Relaxed structures: Im-3m Nb(110) on Fd-3m HfW2(111)

10 cells of Nb(110) on 3 of HfW2(111), with [1-13] along [10-1]; the film is strained by −0.7% and −2.7% in the plane and +2.9% along its normal. The learned potential PET-MAD placed the film on the substrate, for up to three pairs of terminations. DFT then relaxed up to 6 Å on each side of the interface, with the rest of the substrate held and the rest of the film rigid, and the same atoms of each slab alone.

The interface (Hf18Nb50W36), relaxed in r2SCAN+rVV10:
104
Lattice="5.3444 0 0 -2.6722 13.8852 0 0 0 36" pbc="T T F"
Hf 2.679 1.549 6.506
Hf 0.006 6.177 6.506
Hf 2.679 10.805 6.506
W 0.011 0.003 6.919
W 2.683 4.631 6.919
W 0.011 9.26 6.919
Hf 0.012 3.09 7.426
Hf 2.684 7.718 7.426
Hf 0.012 12.347 7.426
W 1.34 0.771 9.037
W 4.013 0.772 9.041
W 2.677 3.085 9.04
W 1.341 5.401 9.041
W 4.012 5.4 9.037
W 0.005 7.713 9.04
W -1.332 10.029 9.041
W 1.34 10.028 9.037
W 2.677 12.341 9.04
Hf 0.003 3.086 10.677
Hf 2.675 7.715 10.677
Hf 0.003 12.343 10.677
W 2.674 1.542 11.214
W 0.002 6.17 11.214
W 2.674 10.799 11.214
Hf 0 0 11.769
Hf 2.672 4.628 11.769
Hf 0 9.257 11.769
W 1.329 2.308 13.388
W 4.001 2.307 13.391
W 0.007 4.629 13.39
W -1.322 6.945 13.395
W 1.35 6.949 13.397
W 2.68 9.264 13.415
W -1.343 11.566 13.419
W 1.332 11.569 13.417
W -0.013 13.878 13.409
Hf 2.683 4.629 15.029
Hf 0.02 9.261 15.053
Hf 2.635 13.879 15.05
W -0.011 3.087 15.555
W 2.719 7.719 15.58
W -0.039 12.332 15.603
Hf 2.615 1.549 16.123
Hf 0.042 6.157 16.115
Hf 2.666 10.797 16.206
W -0.09 1.562 17.731
W 1.339 3.863 17.733
W 3.986 3.857 17.727
W 2.747 6.13 17.724
W -1.133 8.392 17.767
W 1.493 8.493 17.783
W -0.012 10.766 17.781
W -1.538 13.111 17.76
W 1.144 13.231 17.788
Nb 2.521 1.68 19.373
Nb 0.123 6.035 19.363
Nb -1.613 10.144 20.034
Nb 2.716 4.581 20.123
Nb 1.551 11.47 20.053
Nb 4.985 0.32 20.163
Nb -0.063 3.155 20.157
Nb 3.01 7.418 20.184
Nb 0.616 8.795 20.215
Nb -0.657 12.814 20.221
Nb 0.9 1.135 22.442
Nb 3.736 2.485 22.401
Nb 4.25 5.249 22.391
Nb 1.738 6.599 22.449
Nb 1.325 3.869 22.483
Nb -0.67 8.02 22.506
Nb 2.347 9.416 22.507
Nb -0.026 10.808 22.526
Nb 2.954 12.197 22.508
Nb 0.635 13.598 22.494
Nb 4.657 0.394 24.85
Nb 2.252 1.782 24.85
Nb -0.153 3.171 24.85
Nb 2.786 4.559 24.85
Nb 0.381 5.948 24.85
Nb 3.321 7.336 24.85
Nb 0.916 8.725 24.85
Nb -1.489 10.113 24.85
Nb 1.45 11.502 24.85
Nb -0.955 12.89 24.85
Nb 0.779 1.09 27.251
Nb 3.718 2.479 27.251
Nb 1.313 3.867 27.251
Nb 4.253 5.256 27.251
Nb 1.848 6.644 27.251
Nb -0.557 8.033 27.251
Nb 2.382 9.421 27.251
Nb -0.023 10.81 27.251
Nb 2.916 12.198 27.251
Nb 0.511 13.587 27.251
Nb 4.649 0.392 29.527
Nb 2.244 1.78 29.527
Nb -0.161 3.169 29.527
Nb 2.779 4.557 29.527
Nb 0.374 5.946 29.527
Nb 3.313 7.335 29.527
Nb 0.908 8.723 29.527
Nb -1.497 10.111 29.527
Nb 1.442 11.5 29.527
Nb -0.963 12.889 29.527

The strained slab of Im-3m Nb(110) alone (Nb50), relaxed in r2SCAN+rVV10:
50
Lattice="5.3444 0 0 -2.6722 13.8852 0 0 0 22.4" pbc="T T F"
Nb 4.649 0.383 6.514
Nb 2.243 1.773 6.514
Nb -0.16 3.161 6.515
Nb 2.778 4.55 6.514
Nb 0.373 5.938 6.514
Nb 3.313 7.326 6.514
Nb 0.907 8.715 6.514
Nb -1.498 10.103 6.514
Nb 1.442 11.492 6.514
Nb -0.963 12.88 6.514
Nb 0.778 1.079 8.817
Nb 3.718 2.468 8.816
Nb 1.313 3.857 8.817
Nb 4.252 5.245 8.817
Nb 1.847 6.634 8.817
Nb -0.558 8.022 8.817
Nb 2.382 9.41 8.817
Nb -0.024 10.799 8.817
Nb 2.916 12.187 8.817
Nb 0.511 13.576 8.817
Nb 4.658 0.387 11.198
Nb 2.253 1.776 11.198
Nb -0.152 3.164 11.198
Nb 2.787 4.553 11.198
Nb 0.382 5.941 11.198
Nb 3.322 7.33 11.198
Nb 0.917 8.719 11.198
Nb -1.488 10.107 11.198
Nb 1.451 11.496 11.198
Nb -0.954 12.884 11.198
Nb 0.78 1.084 13.598
Nb 3.719 2.472 13.598
Nb 1.314 3.861 13.598
Nb 4.253 5.249 13.598
Nb 1.849 6.638 13.598
Nb -0.556 8.026 13.598
Nb 2.383 9.415 13.598
Nb -0.022 10.803 13.598
Nb 2.917 12.192 13.598
Nb 0.512 13.58 13.598
Nb 4.65 0.386 15.875
Nb 2.245 1.774 15.875
Nb -0.16 3.163 15.875
Nb 2.78 4.551 15.875
Nb 0.375 5.94 15.875
Nb 3.314 7.328 15.875
Nb 0.909 8.717 15.875
Nb -1.496 10.105 15.875
Nb 1.444 11.494 15.875
Nb -0.962 12.882 15.875

The interface (Hf18Nb50W36), relaxed in r2SCAN+rVV10:
104
Lattice="5.3444 0 0 -2.6722 13.8852 0 0 0 35.84" pbc="T T F"
W 1.317 0.75 6.563
W 4.035 0.751 6.566
W 2.672 3.108 6.565
W 1.363 5.379 6.566
W 3.989 5.378 6.563
W 0 7.736 6.565
W -1.309 10.008 6.566
W 1.317 10.006 6.563
W 2.672 12.365 6.565
Hf 0.002 3.085 8.045
Hf 2.674 7.713 8.045
Hf 0.002 12.341 8.045
W 2.674 1.541 8.671
W 0.002 6.17 8.671
W 2.674 10.798 8.671
Hf 0.001 -0.001 9.175
Hf 2.673 4.627 9.175
Hf 0.001 9.256 9.175
W 1.336 2.314 10.843
W 4.01 2.314 10.842
W 0 4.626 10.841
W -1.336 6.943 10.843
W 1.338 6.943 10.842
W 2.672 9.254 10.841
W -1.334 11.571 10.842
W 1.336 11.571 10.843
W 0 13.883 10.841
Hf 0 0 12.483
Hf 2.672 4.628 12.483
Hf 0 9.257 12.483
W -0.004 3.087 13.022
W 2.679 7.718 13.02
W -0.001 12.342 13.021
Hf 2.66 1.541 13.582
Hf 0.003 6.173 13.581
Hf 2.676 10.801 13.581
W -0.032 1.536 15.214
W 1.328 3.869 15.214
W 3.981 3.868 15.196
W 2.676 6.163 15.194
W -1.3 8.492 15.203
W 1.346 8.488 15.21
W 0.009 10.788 15.217
W -1.362 13.121 15.202
W 1.329 13.12 15.214
Hf 2.603 1.544 16.837
Hf 2.695 10.798 16.825
Hf 0.011 6.175 16.858
W 5.249 0.047 17.521
W 2.63 4.641 17.532
Hf -0.097 3.12 17.644
Hf 2.729 7.689 17.619
W 0.101 9.23 17.56
Hf -0.028 12.325 17.648
Nb 3.404 2.701 19.819
Nb 3.948 5.458 19.774
Nb 1.907 9.667 19.778
Nb 2.55 12.404 19.795
Nb 0.604 1.287 19.883
Nb 1.109 4.146 19.928
Nb 1.42 6.834 19.877
Nb -0.969 8.2 19.911
Nb 0.31 13.85 19.907
Nb -0.527 10.888 19.96
Nb -0.465 3.39 22.242
Nb 2.476 4.78 22.239
Nb 0.037 6.159 22.245
Nb 2.957 7.555 22.242
Nb 0.534 8.943 22.242
Nb 4.364 0.616 22.27
Nb 1.96 1.977 22.253
Nb -1.906 10.343 22.273
Nb 1.067 11.72 22.285
Nb -1.279 13.104 22.253
Nb 0.441 1.306 24.643
Nb 3.38 2.695 24.643
Nb 0.975 4.083 24.643
Nb 3.915 5.471 24.643
Nb 1.51 6.86 24.643
Nb -0.895 8.249 24.643
Nb 2.044 9.637 24.643
Nb -0.361 11.026 24.643
Nb 2.579 12.414 24.643
Nb 0.174 13.803 24.643
Nb 4.312 0.614 27.044
Nb 1.907 2.002 27.044
Nb -0.498 3.391 27.044
Nb 2.442 4.779 27.044
Nb 0.037 6.168 27.044
Nb 2.976 7.556 27.044
Nb 0.571 8.945 27.044
Nb -1.834 10.333 27.044
Nb 1.105 11.722 27.044
Nb -1.3 13.111 27.044
Nb 0.433 1.304 29.32
Nb 3.373 2.693 29.32
Nb 0.968 4.081 29.32
Nb 3.907 5.47 29.32
Nb 1.502 6.858 29.32
Nb -0.903 8.247 29.32
Nb 2.037 9.635 29.32
Nb -0.368 11.024 29.32
Nb 2.571 12.412 29.32
Nb 0.166 13.801 29.32
